Relaxed structures: Fd-3m TiW(111) [bcc (111)] on P63/mmc Li3As(0001)

1 cell of TiW(111) on 1 of Li3As(0001), with [1-10] along [11-20]; the film is strained by −3.1% and −3.1% in the plane and +3.4% along its normal. The learned potential PET-MAD placed the film on the substrate, for up to three pairs of terminations. DFT then relaxed up to 6 Å on each side of the interface, with the rest of the substrate held and the rest of the film rigid, and the same atoms of each slab alone.

The interface (6 As, 18 Li, 8 Ti and 8 W atoms), relaxed in r2SCAN+rVV10:
40
Lattice="4.3449 0 0 -2.1725 3.7628 0 0 0 50.4" pbc="T T F"
Li 2.174 1.254 6.654
As 0 2.508 7.8
Li 2.172 3.762 7.916
Li 2.169 1.252 9.144
Li -0.004 2.509 10.406
Li 0 0 11.685
As 2.173 1.254 11.685
Li 0 2.509 12.969
Li 2.173 1.254 14.274
Li 0 0 15.559
As 0 2.509 15.559
Li 2.173 1.254 16.843
Li 0 2.509 18.148
Li 0 0 19.433
As 2.173 1.254 19.433
Li 0 2.509 20.717
Li 2.173 1.254 22.022
Li 0 0 23.307
As 0 2.509 23.307
Li 2.169 1.254 24.558
Li -0.007 2.509 25.886
As 2.159 1.256 27.12
Li 4.332 0.001 27.618
Li -0.016 2.51 28.46
Ti 2.156 1.256 29.685
W 4.324 0.004 30.754
W -0.021 2.512 31.51
Ti 2.144 1.262 32.495
Ti 2.159 3.762 33.493
W -0.021 2.512 34.425
W 2.146 1.26 35.358
Ti 4.319 0.006 36.309
Ti -0.026 2.514 37.255
W 2.146 1.26 38.204
W 4.318 0.005 39.132
Ti -0.025 2.514 40.067
Ti 2.148 1.26 41.034
W 4.322 0.001 42.044
W -0.021 2.508 42.779
Ti 2.151 1.257 43.819

The slab of P63/mmc Li3As(0001) alone (6 As and 18 Li atoms), relaxed in r2SCAN+rVV10:
24
Lattice="4.3449 0 0 -2.1725 3.7628 0 0 0 35.84" pbc="T T F"
Li 2.174 1.254 7.077
As 0 2.508 8.223
Li 2.172 3.762 8.339
Li 2.169 1.252 9.567
Li -0.004 2.509 10.829
Li 0 0 12.108
As 2.173 1.254 12.108
Li 0 2.509 13.392
Li 2.173 1.254 14.697
Li 0 0 15.982
As 0 2.509 15.982
Li 2.173 1.254 17.266
Li 0 2.509 18.571
Li 0 0 19.856
As 2.173 1.254 19.856
Li 0 2.509 21.14
Li 2.173 1.254 22.445
Li 0 0 23.73
As 0 2.509 23.73
Li 2.173 1.254 25.01
Li -0.002 2.508 26.273
Li 4.343 0.001 27.498
As 2.171 1.253 27.614
Li -0.003 2.51 28.763

The strained slab of Fd-3m TiW(111) [bcc (111)] alone (8 Ti and 8 W atoms), relaxed in r2SCAN+rVV10:
16
Lattice="4.3449 0 0 -2.1725 3.7628 0 0 0 28" pbc="T T F"
Ti 2.167 1.246 6.951
W 2.155 3.761 7.998
W -0.035 2.516 8.726
Ti 2.137 1.262 9.718
Ti 2.152 3.762 10.703
W -0.03 2.513 11.639
W 2.14 1.26 12.577
Ti 4.313 0.006 13.527
Ti -0.032 2.515 14.473
W 2.14 1.261 15.423
W 4.312 0.005 16.35
Ti -0.032 2.514 17.286
Ti 2.142 1.26 18.253
W 4.316 0.001 19.263
W -0.027 2.509 19.998
Ti 2.144 1.258 21.038

The interface (6 As, 18 Li, 8 Ti and 8 W atoms), relaxed in r2SCAN+rVV10:
40
Lattice="4.3449 0 0 -2.1725 3.7628 0 0 0 50.4" pbc="T T F"
Li 2.174 1.254 6.755
As 0 2.508 7.901
Li 2.172 3.762 8.018
Li 2.169 1.252 9.245
Li -0.004 2.509 10.507
Li 0 0 11.786
As 2.173 1.254 11.786
Li 0 2.509 13.07
Li 2.173 1.254 14.376
Li 0 0 15.66
As 0 2.509 15.66
Li 2.173 1.254 16.944
Li 0 2.509 18.25
Li 0 0 19.534
As 2.173 1.254 19.534
Li 0 2.509 20.818
Li 2.173 1.254 22.123
Li 0 0 23.408
As 0 2.509 23.408
Li 2.176 1.253 24.662
Li 0.006 2.507 25.983
As 2.18 1.252 27.229
Li -2.164 3.76 27.716
Li 0.006 2.508 28.553
W 2.18 1.253 29.815
W 4.338 0.007 30.638
Ti -0.026 2.526 31.453
Ti 2.163 1.262 32.573
W -0.001 0.003 33.461
W -0.012 2.518 34.367
Ti 2.173 1.257 35.356
Ti 0 0.003 36.302
W 0 2.511 37.251
W 2.172 1.257 38.191
Ti 0 0.002 39.117
Ti -0.002 2.51 40.069
W 2.17 1.255 41.023
W 4.345 0 42.005
Ti -0.003 2.505 42.799
Ti 2.162 1.25 43.695

The strained slab of Fd-3m TiW(111) [bcc (111)] alone (8 Ti and 8 W atoms), relaxed in r2SCAN+rVV10:
16
Lattice="4.3449 0 0 -2.1725 3.7628 0 0 0 26.88" pbc="T T F"
W 2.186 1.253 6.58
W 0.001 0.006 7.331
Ti -0.015 2.524 8.057
Ti 2.167 1.264 9.154
W 0.003 0.005 10.079
W -0.005 2.518 10.984
Ti 2.177 1.259 11.955
Ti 0.004 0.004 12.901
W 0.004 2.513 13.85
W 2.177 1.259 14.79
Ti 0.005 0.004 15.716
Ti 0.002 2.512 16.668
W 2.174 1.257 17.622
W 0.004 0.002 18.604
Ti 0.001 2.507 19.398
Ti 2.166 1.252 20.294

The interface (6 As, 18 Li, 8 Ti and 8 W atoms), relaxed in r2SCAN+rVV10:
40
Lattice="4.3449 0 0 -2.1725 3.7628 0 0 0 50.4" pbc="T T F"
Li 2.174 1.254 6.784
As 0 2.508 7.93
Li 2.172 3.762 8.046
Li 2.169 1.252 9.274
Li -0.004 2.509 10.536
Li 0 0 11.815
As 2.173 1.254 11.815
Li 0 2.509 13.099
Li 2.173 1.254 14.404
Li 0 0 15.689
As 0 2.509 15.689
Li 2.173 1.254 16.973
Li 0 2.509 18.278
Li 0 0 19.563
As 2.173 1.254 19.563
Li 0 2.509 20.847
Li 2.173 1.254 22.152
Li 0 0 23.437
As 0 2.509 23.437
Li 2.172 1.254 24.689
Li 0 2.507 26.011
As 2.172 1.253 27.258
Li -2.171 3.76 27.678
Li 0.004 2.504 28.6
Ti 2.176 1.25 29.83
Ti -2.16 3.752 30.884
W 0.021 2.492 31.66
W 2.189 1.241 32.597
Ti -2.16 3.751 33.602
Ti 0.03 2.487 34.507
W 2.211 1.228 35.464
W -2.133 3.736 36.404
Ti 0.039 2.482 37.354
Ti 2.212 1.227 38.3
W -2.135 3.735 39.237
W 0.038 2.48 40.169
Ti 2.212 1.226 41.096
Ti -2.131 3.733 42.183
W 0.043 2.478 42.918
W 2.213 1.223 43.669

The strained slab of Fd-3m TiW(111) [bcc (111)] alone (8 Ti and 8 W atoms), relaxed in r2SCAN+rVV10:
16
Lattice="4.3449 0 0 -2.1725 3.7628 0 0 0 26.88" pbc="T T F"
Ti 2.22 1.222 6.554
Ti 4.327 0.007 7.482
W -0.021 2.518 8.288
W 2.163 1.257 9.243
Ti 4.32 0.011 10.201
Ti -0.008 2.51 11.132
W 2.183 1.245 12.089
W -2.161 3.754 13.029
Ti 0.011 2.5 13.979
Ti 2.184 1.245 14.925
W -2.163 3.753 15.862
W 0.01 2.498 16.794
Ti 2.184 1.244 17.721
Ti -2.159 3.751 18.809
W 0.015 2.495 19.543
W 2.185 1.24 20.294
